Relaxed structures from a DFT study of these cases:
- trimethylaluminium adsorbed on a full inhibitor layer of bis(dimethylamino)dimethylsilane (bound by SiMe2(NMe2)2 + H* → SiC4H12N* + C2H7N; 1.8 per nm²) on amorphous Al2O3 with 7.2 OH per nm²
- the reaction O-H* + AlMe3 → O-AlMe2* + CH4 (AlMe3 = trimethylaluminium) at a full inhibitor layer of bis(dimethylamino)dimethylsilane (bound by SiMe2(NMe2)2 + H* → SiC4H12N* + C2H7N; 1.8 per nm²) on amorphous Al2O3 with 7.2 OH per nm²
- the reaction AlMe3 → AlMe2* + Me* (AlMe3 = trimethylaluminium) at a full inhibitor layer of bis(dimethylamino)dimethylsilane (bound by SiMe2(NMe2)2 + H* → SiC4H12N* + C2H7N; 1.8 per nm²) on amorphous Al2O3 with 7.2 OH per nm²
- the reaction O-[C4H12NSi]* + AlMe3 → O-AlMe2* + [C4H12NSi]Me (AlMe3 = trimethylaluminium) at a full inhibitor layer of bis(dimethylamino)dimethylsilane (bound by SiMe2(NMe2)2 + H* → SiC4H12N* + C2H7N; 1.8 per nm²) on amorphous Al2O3 with 7.2 OH per nm²
- trimethylaluminium adsorbed on a full inhibitor layer of bis(dimethylamino)dimethylsilane (bound by SiMe2(NMe2)2 + H* → SiC4H12N* + C2H7N; 1.8 per nm²), less one molecule per cell, on amorphous Al2O3 with 7.2 OH per nm²
- the reaction AlMe3 → AlMe2* + Me* (AlMe3 = trimethylaluminium) at a full inhibitor layer of bis(dimethylamino)dimethylsilane (bound by SiMe2(NMe2)2 + H* → SiC4H12N* + C2H7N; 1.8 per nm²), less one molecule per cell, on amorphous Al2O3 with 7.2 OH per nm²
- the reaction O-H* + AlMe3 → O-AlMe2* + CH4 (AlMe3 = trimethylaluminium) at a full inhibitor layer of bis(dimethylamino)dimethylsilane (bound by SiMe2(NMe2)2 + H* → SiC4H12N* + C2H7N; 1.8 per nm²), less one molecule per cell, on amorphous Al2O3 with 7.2 OH per nm²
- the reaction O-[C4H12NSi]* + AlMe3 → O-AlMe2* + [C4H12NSi]Me (AlMe3 = trimethylaluminium) at a full inhibitor layer of bis(dimethylamino)dimethylsilane (bound by SiMe2(NMe2)2 + H* → SiC4H12N* + C2H7N; 1.8 per nm²), less one molecule per cell, on amorphous Al2O3 with 7.2 OH per nm²

They can include metastable forms and reference structures, such as a clean host or a free molecule. Learned potentials proposed many of the starting structures, and made any amorphous part.

A slab (Al37C7H34NO61Si), relaxed in r2SCAN+rVV10 with the first 52 atoms held:
141
Lattice="10.3634 0 0 -0.0736 10.699 0 0 0 27.5" pbc="T T F"
H 0.559 4.656 6
H 9.607 0.713 6.199
H 5.632 10.403 6.731
O 0.467 5.129 6.829
O 9.748 10.666 6.761
H 9.216 6.821 7.071
O 5.081 10.394 7.52
H 5.85 3.325 7.611
H 1.074 0.032 7.696
O 8.667 6.339 7.703
O 9.895 2.857 7.856
O 7.309 9.059 7.923
O 7.394 1.112 8.008
O 5.21 2.731 8.013
O 2.407 3.369 8.13
Al 9.449 4.684 8.081
Al 1.776 5.05 8.104
O 2.843 6.349 8.106
Al 8.641 10.293 8.097
O 1.708 0.529 8.281
Al 1.059 2.227 8.485
Al 5.694 1.061 8.626
O 7.882 4.029 8.639
O 9.609 8.793 8.656
Al 8.473 2.212 8.85
Al 5.698 9.097 8.78
Al 8.071 7.672 8.858
O 3.776 9.044 9.201
Al 3.864 3.176 9.336
O 0.419 4.942 9.326
O 9.387 0.712 9.424
Al 3.141 7.388 9.432
O 4.031 1.361 9.509
O 6.329 7.542 9.528
Al 2.936 10.63 9.5
O 5.972 10.427 9.972
Al 6.879 4.149 10.114
O 0.801 2.328 10.245
O 5.134 4.168 10.174
Al 10.305 8.272 10.16
O 1.593 7.613 10.329
O 9.011 7.104 10.36
O 7.605 2.534 10.503
O 2.728 4.054 10.619
Al 0.226 0.58 10.739
O 4.096 6.629 10.674
Al 0.954 4.024 10.781
O 1.936 10.629 10.955
O 7.274 5.504 11.122
Al 5.875 6.843 11.183
O 9.971 9.604 11.252
Al 4.009 4.947 11.604
Al 5.908 10.133 11.644
Al 8.896 5.938 11.706
O 10.036 4.524 11.929
Al 8.041 1.828 12.098
Al 1.977 7.268 12.076
O 9.741 1.309 12.195
O 6.369 8.441 12.18
O 4.385 10.543 12.468
O 6.885 0.597 12.571
O 2.459 5.64 12.564
O 5.23 5.961 12.616
O 0.261 7.434 12.656
Al 2.55 10.372 12.699
O 4.542 3.554 12.757
Al 10.085 9.128 12.909
O 2.744 8.516 13.054
O 2.27 1.452 13.298
O 7.753 3.07 13.366
O 8.624 5.937 13.487
O 0.89 10.225 13.523
Al 0.38 1.212 13.698
Al 3.517 2.541 13.741
Al 6.04 3.322 13.796
Al 9.575 4.377 13.796
Al 7.04 8.413 13.861
Al 5.277 0.184 14.045
O 8.786 8.647 13.987
Al 2.217 5.424 14.304
Al 5.144 6.106 14.325
O 0.04 2.87 14.355
Al 9.881 6.988 14.425
O 5.052 1.887 14.488
O 0.506 5.466 14.519
O 2.571 3.71 14.732
O 6.536 9.915 14.737
H 1.643 3.349 14.832
O 9.419 0.722 14.915
O 5.995 4.653 14.917
O 3.49 6.552 14.857
O 6.442 7.138 14.867
Al 2.823 8.337 14.936
O 3.745 10.043 14.859
O 0.965 7.989 15.132
Al 9.049 2.396 15.558
Al 8.006 10.508 15.567
O 8.694 4.239 15.7
Al 7.374 5.667 15.781
H 3.643 10.453 15.791
O 8.912 6.775 15.999
H 0.875 8.093 16.09
O 7.528 1.497 16.151
H 8.709 7.639 16.421
H 6.693 1.832 16.484
H 2.183 1.783 16.562
O 2.873 8.452 16.712
H 1.445 0.182 16.763
H 2.009 4.614 16.908
O 8.434 9.416 16.851
O 9.988 2.582 17.097
C 2.145 0.897 17.204
H 4.45 2.166 17.212
H 1.37 6.231 17.186
N 3.474 0.306 17.339
Al 9.781 4.449 17.293
H 5.416 6.115 17.314
C 1.237 5.178 17.439
C 6.42 5.715 17.506
H 5.786 8.968 17.457
H 7.861 9.325 17.615
H 5.412 0.855 17.94
C 4.414 1.289 17.868
H 9.807 2.036 17.863
H 6.266 4.714 17.918
Si 3.415 9.325 17.943
H 1.742 1.227 18.171
H 6.857 6.318 18.304
C 5.183 8.94 18.371
H 1.504 5.094 18.501
H 5.251 7.924 18.76
H 4.131 1.644 18.869
C 8.882 4.532 19.035
H 7.947 3.978 19.133
H 1.253 9.37 19.148
H 5.609 9.615 19.117
H 8.697 5.539 19.413
C 2.289 9.145 19.412
H 9.602 4.076 19.73
H 2.315 8.114 19.775
H 2.577 9.797 20.24

A slab (Al37C7H34NO61Si), relaxed in r2SCAN+rVV10 with the first 52 atoms held:
141
Lattice="10.3634 0 0 -0.0736 10.699 0 0 0 27.5" pbc="T T F"
H 0.559 4.656 6
H 9.607 0.713 6.199
H 5.632 10.403 6.731
O 0.467 5.129 6.829
O 9.748 10.666 6.761
H 9.216 6.821 7.071
O 5.081 10.394 7.52
H 5.85 3.325 7.611
H 1.074 0.032 7.696
O 8.667 6.339 7.703
O 9.895 2.857 7.856
O 7.309 9.059 7.923
O 7.394 1.112 8.008
O 5.21 2.731 8.013
O 2.407 3.369 8.13
Al 9.449 4.684 8.081
Al 1.776 5.05 8.104
O 2.843 6.349 8.106
Al 8.641 10.293 8.097
O 1.708 0.529 8.281
Al 1.059 2.227 8.485
Al 5.694 1.061 8.626
O 7.882 4.029 8.639
O 9.609 8.793 8.656
Al 8.473 2.212 8.85
Al 5.698 9.097 8.78
Al 8.071 7.672 8.858
O 3.776 9.044 9.201
Al 3.864 3.176 9.336
O 0.419 4.942 9.326
O 9.387 0.712 9.424
Al 3.141 7.388 9.432
O 4.031 1.361 9.509
O 6.329 7.542 9.528
Al 2.936 10.63 9.5
O 5.972 10.427 9.972
Al 6.879 4.149 10.114
O 0.801 2.328 10.245
O 5.134 4.168 10.174
Al 10.305 8.272 10.16
O 1.593 7.613 10.329
O 9.011 7.104 10.36
O 7.605 2.534 10.503
O 2.728 4.054 10.619
Al 0.226 0.58 10.739
O 4.096 6.629 10.674
Al 0.954 4.024 10.781
O 1.936 10.629 10.955
O 7.274 5.504 11.122
Al 5.875 6.843 11.183
O 9.971 9.604 11.252
Al 4.009 4.947 11.604
Al 5.903 10.131 11.642
Al 8.896 5.939 11.706
O 10.037 4.526 11.929
Al 8.037 1.827 12.101
Al 1.978 7.269 12.075
O 9.737 1.309 12.194
O 6.37 8.442 12.18
O 4.381 10.544 12.465
O 6.875 0.598 12.574
O 2.461 5.641 12.564
O 5.231 5.962 12.617
O 0.262 7.433 12.654
Al 2.549 10.374 12.698
O 4.539 3.556 12.76
Al 10.086 9.128 12.909
O 2.743 8.517 13.053
O 2.267 1.457 13.294
O 7.748 3.064 13.373
O 8.625 5.936 13.488
O 0.888 10.228 13.523
Al 0.378 1.215 13.696
Al 3.514 2.542 13.743
Al 6.036 3.323 13.801
Al 9.583 4.382 13.796
Al 7.042 8.414 13.862
Al 5.284 0.189 14.038
O 8.789 8.642 13.984
Al 2.219 5.426 14.304
Al 5.145 6.107 14.325
O 0.037 2.872 14.351
Al 9.88 6.993 14.426
O 5.049 1.887 14.488
O 0.508 5.47 14.521
O 2.57 3.713 14.735
O 6.537 9.916 14.738
H 1.642 3.353 14.836
O 9.409 0.724 14.908
O 5.993 4.654 14.921
O 3.491 6.554 14.857
O 6.443 7.138 14.865
Al 2.826 8.34 14.936
O 3.752 10.042 14.857
O 0.966 7.993 15.132
Al 9.041 2.4 15.549
Al 8.001 10.514 15.574
O 8.691 4.239 15.704
Al 7.375 5.67 15.782
H 3.66 10.448 15.791
O 8.912 6.778 15.999
H 0.875 8.101 16.089
O 7.523 1.501 16.154
H 8.707 7.641 16.42
H 2.247 1.812 16.546
H 6.695 1.833 16.505
H 1.473 0.225 16.735
O 2.875 8.456 16.711
O 8.434 9.419 16.854
H 1.997 4.597 16.952
O 9.992 2.575 17.084
H 1.352 6.225 17.15
C 2.18 0.927 17.188
H 4.508 2.149 17.22
N 3.495 0.308 17.342
Al 9.771 4.437 17.303
H 5.424 6.136 17.314
C 1.22 5.184 17.452
C 6.426 5.732 17.509
H 5.782 8.952 17.553
H 7.872 9.328 17.626
H 9.832 2.015 17.845
C 4.451 1.272 17.877
H 6.267 4.737 17.936
H 5.44 0.817 17.952
Si 3.393 9.329 17.951
H 1.767 1.266 18.149
H 6.867 6.344 18.299
C 5.141 8.921 18.44
H 1.475 5.15 18.519
H 5.18 7.898 18.818
H 4.172 1.634 18.878
C 8.857 4.483 19.039
H 7.931 3.909 19.114
H 1.196 9.424 19.089
H 5.544 9.581 19.212
H 8.647 5.479 19.433
C 2.217 9.17 19.385
H 9.577 4.027 19.735
H 2.205 8.136 19.739
H 2.495 9.809 20.228

A slab (Al37C7H34NO61Si), relaxed in r2SCAN+rVV10 with the first 52 atoms held:
141
Lattice="10.3634 0 0 -0.0736 10.699 0 0 0 27.5" pbc="T T F"
H 0.559 4.656 6
H 9.607 0.713 6.199
H 5.632 10.403 6.731
O 0.467 5.129 6.829
O 9.748 10.666 6.761
H 9.216 6.821 7.071
O 5.081 10.394 7.52
H 5.85 3.325 7.611
H 1.074 0.032 7.696
O 8.667 6.339 7.703
O 9.895 2.857 7.856
O 7.309 9.059 7.923
O 7.394 1.112 8.008
O 5.21 2.731 8.013
O 2.407 3.369 8.13
Al 9.449 4.684 8.081
Al 1.776 5.05 8.104
O 2.843 6.349 8.106
Al 8.641 10.293 8.097
O 1.708 0.529 8.281
Al 1.059 2.227 8.485
Al 5.694 1.061 8.626
O 7.882 4.029 8.639
O 9.609 8.793 8.656
Al 8.473 2.212 8.85
Al 5.698 9.097 8.78
Al 8.071 7.672 8.858
O 3.776 9.044 9.201
Al 3.864 3.176 9.336
O 0.419 4.942 9.326
O 9.387 0.712 9.424
Al 3.141 7.388 9.432
O 4.031 1.361 9.509
O 6.329 7.542 9.528
Al 2.936 10.63 9.5
O 5.972 10.427 9.972
Al 6.879 4.149 10.114
O 0.801 2.328 10.245
O 5.134 4.168 10.174
Al 10.305 8.272 10.16
O 1.593 7.613 10.329
O 9.011 7.104 10.36
O 7.605 2.534 10.503
O 2.728 4.054 10.619
Al 0.226 0.58 10.739
O 4.096 6.629 10.674
Al 0.954 4.024 10.781
O 1.936 10.629 10.955
O 7.274 5.504 11.122
Al 5.875 6.843 11.183
O 9.971 9.604 11.252
Al 4.009 4.947 11.604
Al 5.974 10.132 11.649
Al 8.888 5.926 11.698
O 10.075 4.562 11.97
Al 8.066 1.776 12.056
Al 1.955 7.292 12.107
O 9.795 1.31 12.206
O 6.307 8.409 12.169
O 4.463 10.615 12.446
O 7.224 0.341 12.477
O 2.486 5.68 12.619
O 5.226 5.944 12.616
O 0.231 7.474 12.702
Al 2.619 10.474 12.69
O 4.462 3.583 12.799
Al 10.006 9.184 12.907
O 2.173 1.532 13.121
O 2.695 8.556 13.071
O 7.59 3.036 13.171
O 8.601 5.912 13.51
Al 0.371 1.221 13.717
Al 3.436 2.528 13.742
O 0.89 10.174 13.661
Al 5.991 3.278 13.771
Al 9.695 4.353 13.843
Al 6.952 8.505 13.841
O 8.706 8.641 13.938
Al 4.999 0.155 14.174
Al 2.23 5.332 14.33
Al 5.138 6.055 14.318
O 0.167 2.868 14.387
Al 9.855 7.054 14.43
O 5.003 1.899 14.484
O 0.531 5.55 14.564
O 6.364 9.97 14.749
O 3.297 10.46 14.655
H 1.538 3.265 14.814
O 2.505 3.63 14.801
O 6.458 7.109 14.777
Al 2.285 9.026 14.826
O 9.377 0.796 14.936
O 6.062 4.646 14.908
Al 7.62 5.602 15.1
O 3.565 6.205 15.104
O 0.734 8.119 15.281
O 8.645 4.156 15.367
Al 7.862 10.674 15.533
Al 9.181 2.481 15.74
O 8.786 6.755 15.946
O 7.504 1.632 16.161
H 0.888 7.773 16.17
H 8.434 7.6 16.293
O 2.948 8.543 16.414
H 3.735 1.339 16.485
H 6.712 2.024 16.527
Al 3.412 6.894 16.825
O 8.106 9.465 16.766
H 2.075 1.311 17.117
H 0.976 5.798 17.132
O 10.105 2.382 17.224
H 3.135 9.75 17.228
C 3.131 1.214 17.378
H 5.903 7.436 17.406
H 8.834 9.631 17.369
H 5.35 10.564 17.37
H 0.022 3.227 17.582
H 5.565 5.714 17.593
C 1.945 5.821 17.645
H 2.28 4.776 17.693
C 5.15 6.719 17.749
H 0.56 9.231 17.847
N 3.329 10.575 17.97
H 0.246 0.256 18.124
H 3.385 1.99 18.103
C 4.771 10.425 18.283
H 4.966 9.418 18.645
C 0.519 10.027 18.594
H 1.736 6.117 18.68
H 5.066 6.832 18.836
H 5.155 0.462 19.027
H 10.157 9.739 19.361
Si 2.185 10.255 19.371
H 2.952 7.903 19.559
H 1.832 1.913 20.009
C 2.806 8.74 20.243
C 2.304 1.049 20.48
H 3.318 1.325 20.775
H 3.747 8.92 20.767
H 2.069 8.426 20.987
H 1.749 0.83 21.396

A slab (Al37C2H19O61), relaxed in r2SCAN+rVV10 with the first 52 atoms held:
119
Lattice="10.3634 0 0 -0.0736 10.699 0 0 0 27.5" pbc="T T F"
H 0.559 4.656 6
H 9.607 0.713 6.199
H 5.632 10.403 6.731
O 0.467 5.129 6.829
O 9.748 10.666 6.761
H 9.216 6.821 7.071
O 5.081 10.394 7.52
H 5.85 3.325 7.611
H 1.074 0.032 7.696
O 8.667 6.339 7.703
O 9.895 2.857 7.856
O 7.309 9.059 7.923
O 7.394 1.112 8.008
O 5.21 2.731 8.013
O 2.407 3.369 8.13
Al 9.449 4.684 8.081
Al 1.776 5.05 8.104
O 2.843 6.349 8.106
Al 8.641 10.293 8.097
O 1.708 0.529 8.281
Al 1.059 2.227 8.485
Al 5.694 1.061 8.626
O 7.882 4.029 8.639
O 9.609 8.793 8.656
Al 8.473 2.212 8.85
Al 5.698 9.097 8.78
Al 8.071 7.672 8.858
O 3.776 9.044 9.201
Al 3.864 3.176 9.336
O 0.419 4.942 9.326
O 9.387 0.712 9.424
Al 3.141 7.388 9.432
O 4.031 1.361 9.509
O 6.329 7.542 9.528
Al 2.936 10.63 9.5
O 5.972 10.427 9.972
Al 6.879 4.149 10.114
O 0.801 2.328 10.245
O 5.134 4.168 10.174
Al 10.305 8.272 10.16
O 1.593 7.613 10.329
O 9.011 7.104 10.36
O 7.605 2.534 10.503
O 2.728 4.054 10.619
Al 0.226 0.58 10.739
O 4.096 6.629 10.674
Al 0.954 4.024 10.781
O 1.936 10.629 10.955
O 7.274 5.504 11.122
Al 5.875 6.843 11.183
O 9.971 9.604 11.252
Al 4.009 4.947 11.604
Al 8.882 5.921 11.699
Al 5.98 10.131 11.654
O 10.076 4.562 11.97
Al 8.07 1.77 12.06
Al 1.953 7.301 12.104
O 9.809 1.306 12.206
O 6.306 8.406 12.169
O 7.258 0.316 12.459
O 4.476 10.618 12.471
O 2.483 5.692 12.613
O 5.223 5.948 12.61
O 0.242 7.495 12.724
Al 2.644 10.488 12.662
O 4.451 3.594 12.814
Al 9.985 9.196 12.91
O 2.182 1.51 13.137
O 2.69 8.583 13.05
O 7.577 3.024 13.168
O 8.602 5.92 13.506
Al 0.363 1.227 13.732
O 0.886 10.16 13.702
Al 3.434 2.529 13.763
Al 5.988 3.265 13.795
Al 9.695 4.354 13.849
Al 6.95 8.507 13.844
O 8.705 8.638 13.948
Al 4.996 0.162 14.214
Al 2.223 5.321 14.317
Al 5.142 6.046 14.31
O 0.169 2.871 14.394
Al 9.857 7.056 14.438
O 4.99 1.899 14.482
O 0.529 5.554 14.558
O 3.308 10.436 14.711
H 1.521 3.261 14.824
O 2.49 3.631 14.798
O 6.448 7.113 14.778
Al 2.195 9.082 14.762
O 6.365 9.966 14.756
O 9.33 0.813 14.888
O 6.066 4.651 14.906
Al 7.618 5.607 15.103
O 3.565 6.173 15.1
O 0.762 8.101 15.324
O 8.638 4.159 15.352
Al 7.86 10.677 15.556
Al 9.151 2.48 15.748
O 8.788 6.76 15.943
O 7.466 1.63 16.151
H 0.838 7.789 16.235
H 8.453 7.607 16.307
O 3.026 8.492 16.342
H 3.687 9.148 16.586
Al 3.43 6.765 16.833
O 8.156 9.453 16.757
H 6.889 1.884 16.871
H 0.93 5.834 17.1
O 9.998 2.334 17.245
H 5.85 7.522 17.442
H 8.771 9.674 17.46
H 5.671 5.776 17.59
H -0.015 3.111 17.68
C 1.871 5.899 17.658
C 5.158 6.732 17.752
H 2.148 4.861 17.885
H 1.639 6.363 18.622
H 5.034 6.819 18.836
